Relaxed point defects in Mg2CdSeS2 (Cmc21)

Each is one defect in a periodic cell, named by the atoms that it adds and removes. Nearby atoms may have rearranged, and its site needn't be the most stable one. Unless it was free, the lattice is the bulk crystal's, which may come from another functional.

Na in place of one Mg atom (Cd8Mg15NaS16Se8, charge +3), loosely relaxed in HSE06:
48
Lattice="0 -7.112 6.6439 0 -7.112 -6.6439 12.3793 0 0" pbc="T T T"
S 4.05 -9.41 -4.279
S 8.378 -9.538 -4.177
Se 6.078 -5.84 -4.225
S 2.062 -5.95 -4.097
S 10.235 -6.111 -4.046
Se 0.2 -9.861 -3.354
Cd 6.221 -8.382 -3.43
Cd 12.353 -4.901 -3.352
Mg 8.24 -4.789 -3.292
Mg 3.939 -4.681 -3.278
Mg 2.277 -8.15 -3.238
Mg 10.217 -8.389 -3.122
Se 0.749 -11.206 -1.438
S 2.927 -11.304 -1.241
S 8.679 -11.766 -0.87
S 8.174 -4.76 -0.872
S 4.168 -4.67 -0.88
S 2.158 -1.102 -0.889
Se 6.136 -8.49 -0.777
S 2.078 -7.992 -0.847
Se 6.155 -1.298 -0.805
S 10.162 -1.186 -0.828
S 10.195 -8.313 -0.731
Cd 0.034 -2.246 -0.73
Se 12.237 -4.826 -0.605
Mg 2.213 -5.769 -0.119
Mg 3.974 -2.441 -0.058
Cd 6.858 -13.202 -0.039
Mg 3.863 -9.302 0.028
Mg 9.993 -6.026 -0.024
Mg 8.269 -2.524 0.026
Mg 8.281 -9.551 0.115
Cd 6.139 -5.964 0.076
Mg 10.16 -13.298 0.226
Cd 0.044 -8.989 0.186
Na 3.511 -13.447 0.389
Cd 12.309 -5.185 2.217
S 2.204 -6.101 2.287
S 4.02 -9.576 2.409
S 10.045 -6.09 2.416
S 8.261 -9.629 2.516
Se 12.333 -9.417 2.745
Se 6.084 -5.805 2.74
Mg 3.872 -4.58 3.096
Cd 6.133 -8.423 3.18
Mg 8.296 -4.682 3.327
Mg 2.214 -8.283 3.356
Mg 10.091 -8.318 3.353

Na in place of one Mg atom (Cd8Mg15NaS16Se8, charge +2, atomic moments summing to 0.6 μB), loosely relaxed in HSE06:
48
Lattice="0 -7.112 6.6439 0 -7.112 -6.6439 12.3793 0 0" pbc="T T T"
Na 3.63 -6.876 -6.09
S 8.271 -9.488 -4.231
S 3.978 -9.433 -4.229
S 10.193 -5.939 -4.153
Se 6.146 -5.796 -4.208
S 2.084 -5.955 -4.142
Se 12.31 -9.404 -3.948
Cd 6.166 -8.309 -3.409
Cd 12.366 -4.878 -3.389
Mg 3.981 -4.667 -3.395
Mg 2.076 -8.179 -3.272
Mg 10.121 -8.219 -3.317
Mg 8.263 -4.662 -3.334
S 4.132 -4.806 -0.967
Se 0.435 -12.927 -0.922
S 4.133 -11.786 -0.889
S 8.628 -11.733 -0.916
S 10.142 -8.139 -0.875
S 8.268 -4.634 -0.892
S 10.079 -1.183 -0.889
Se 6.172 -8.482 -0.788
S 2.162 -8.269 -0.842
Se 6.077 -1.11 -0.795
Se 0.003 -4.813 -0.729
Cd 6.391 -12.651 -0.224
Cd 6.262 -5.987 -0.124
Mg 2.215 -5.944 -0.088
Mg 8.347 -9.506 0.039
Mg 10.148 -5.858 -0.002
Mg 8.183 -2.368 -0.02
Mg 10.216 -13.242 0.106
Mg 4.025 -9.6 0.058
Cd 12.319 -8.799 0.052
Cd 12.08 -2.358 0.082
Mg 4.661 -2.881 0.221
S 2.271 -5.887 2.34
S 3.977 -9.467 2.503
S 8.265 -9.497 2.459
S 10.254 -5.971 2.453
Se 6.221 -5.751 2.517
Se 12.314 -9.411 2.559
Cd 0.079 -4.878 2.916
Mg 2.077 -8.142 3.122
Cd 6.133 -8.312 3.175
Mg 10.152 -8.256 3.316
Mg 8.384 -4.636 3.289
Mg 4.098 -4.606 3.381
S 1.353 -7.728 5.569

Na in place of one Mg atom (Cd8Mg15NaS16Se8, charge +1), relaxed in HSE06:
48
Lattice="0 -7.112 6.6439 0 -7.112 -6.6439 12.3793 0 0" pbc="T T T"
Na 3.491 -6.695 -6.155
S 3.974 -9.452 -4.198
S 8.254 -9.498 -4.226
S 10.196 -5.968 -4.248
Se 6.143 -5.8 -4.195
Se 12.306 -9.483 -3.998
S 2.13 -5.99 -4.003
Cd 12.359 -4.902 -3.459
Cd 6.149 -8.32 -3.391
Mg 10.158 -8.24 -3.381
Mg 8.295 -4.688 -3.371
Mg 2.042 -8.243 -3.262
Mg 3.999 -4.662 -3.326
S 4.235 -11.711 -0.924
S 8.644 -11.727 -0.93
S 10.15 -8.135 -0.928
S 4.119 -4.779 -0.9
S 8.279 -4.638 -0.923
S 10.057 -1.205 -0.912
Se 0.444 -12.758 -0.85
Se 6.162 -8.441 -0.762
S 2.151 -8.285 -0.83
Se 12.375 -4.785 -0.793
Se 6.078 -1.106 -0.789
Cd 6.429 -12.668 -0.213
Mg 2.164 -5.946 -0.094
Cd 6.272 -5.941 -0.094
Mg 10.355 -13.22 -0.032
Mg 8.351 -9.493 0.003
Cd 12.303 -8.865 0.023
Mg 10.179 -5.848 -0.034
Mg 8.18 -2.381 -0.017
Cd 12.156 -2.299 -0.006
Mg 4.013 -9.576 0.101
Mg 4.53 -2.769 0.198
S 2.204 -5.906 2.332
S 8.244 -9.515 2.431
S 10.222 -5.99 2.4
Se 12.273 -9.434 2.523
Se 6.211 -5.778 2.541
S 3.919 -9.463 2.553
Cd 6.11 -8.341 3.179
Mg 1.988 -8.128 3.229
Cd 0.022 -4.959 3.211
Mg 10.128 -8.256 3.3
Mg 4.051 -4.651 3.348
Mg 8.384 -4.658 3.278
S 1.412 -7.659 5.633

Na in place of one Mg atom (Cd8Mg15NaS16Se8, charge -1), relaxed in HSE06:
48
Lattice="0 -7.112 6.6439 0 -7.112 -6.6439 12.3793 0 0" pbc="T T T"
S 4.031 -9.509 -4.22
S 8.332 -9.535 -4.199
S 10.226 -5.973 -4.207
Se 0.001 -9.368 -4.115
Se 6.184 -5.819 -4.104
S 2.146 -5.97 -3.971
Cd 6.174 -8.382 -3.444
Cd 0.002 -4.827 -3.409
Mg 2.152 -8.248 -3.268
Mg 10.226 -8.248 -3.34
Mg 4.029 -4.686 -3.271
Mg 8.344 -4.702 -3.34
S 4.169 -11.709 -0.975
S 2.147 -1.333 -0.995
S 8.332 -11.8 -0.87
S 10.202 -8.227 -0.897
S 8.347 -4.665 -0.893
S 10.226 -1.132 -0.874
Se 12.293 -11.917 -0.829
Se 6.219 -8.372 -0.791
S 2.14 -8.277 -0.825
S 4.087 -4.718 -0.831
Se 6.192 -1.279 -0.766
Se 12.339 -4.86 -0.744
Cd 6.164 -12.92 -0.13
Cd 12.339 -9.419 -0.138
Cd 6.232 -5.838 -0.106
Cd 0.017 -2.283 -0.134
Na 2.205 -13.148 0.039
Mg 10.225 -13.064 -0.017
Mg 4.07 -9.531 -0.022
Mg 8.351 -9.53 -0.007
Mg 2.148 -5.975 -0.036
Mg 10.196 -5.974 0.003
Mg 4.019 -2.431 -0.021
Mg 8.348 -2.401 0
S 4.073 -9.542 2.424
S 8.334 -9.532 2.443
S 2.148 -5.976 2.418
S 10.21 -5.982 2.438
Se 12.344 -9.385 2.517
Se 6.212 -5.832 2.536
Cd 6.186 -8.385 3.225
Cd 12.375 -4.825 3.206
Mg 2.151 -8.278 3.265
Mg 10.218 -8.25 3.326
Mg 4.042 -4.682 3.283
Mg 8.35 -4.694 3.338

Na in place of one Mg atom (Cd8Mg15NaS16Se8, atomic moments summing to 0.6 μB), relaxed in HSE06:
48
Lattice="0 -7.112 6.6439 0 -7.112 -6.6439 12.3793 0 0" pbc="T T T"
S 4.025 -9.493 -4.242
S 8.332 -9.533 -4.201
S 10.232 -5.981 -4.158
Se 12.377 -9.383 -4.066
Se 6.183 -5.82 -4.133
S 2.112 -5.954 -4.007
Cd 6.171 -8.376 -3.464
Mg 10.204 -8.264 -3.314
Mg 2.166 -8.236 -3.285
Cd 12.372 -4.84 -3.32
Mg 4.028 -4.692 -3.298
Mg 8.324 -4.701 -3.331
Se 12.1 -11.796 -0.955
S 4.17 -11.691 -0.992
S 2.11 -1.31 -0.973
S 8.386 -11.8 -0.876
S 10.207 -8.249 -0.872
S 4.091 -4.702 -0.857
S 8.351 -4.677 -0.891
S 10.229 -1.167 -0.853
Se 6.241 -8.363 -0.811
S 2.176 -8.279 -0.84
Se 6.192 -1.263 -0.774
Se 12.348 -4.888 -0.67
Cd 6.172 -12.915 -0.15
Cd 0 -9.274 -0.061
Cd 6.224 -5.832 -0.115
Cd 0.011 -2.311 -0.099
Na 2.242 -13.141 0.024
Mg 4.112 -9.518 -0.015
Mg 8.34 -9.533 0.018
Mg 2.196 -5.981 -0.043
Mg 10.174 -5.989 0.018
Mg 4.018 -2.415 -0.04
Mg 8.324 -2.421 0.002
Mg 10.143 -13.165 0.073
S 4.071 -9.544 2.422
S 2.208 -6.003 2.418
S 8.336 -9.536 2.455
S 10.212 -6 2.462
Se 6.228 -5.841 2.528
Se 12.349 -9.411 2.555
Cd 0.045 -4.871 2.97
Cd 6.184 -8.39 3.223
Mg 2.163 -8.303 3.284
Mg 10.211 -8.27 3.345
Mg 4.085 -4.656 3.263
Mg 8.346 -4.685 3.325
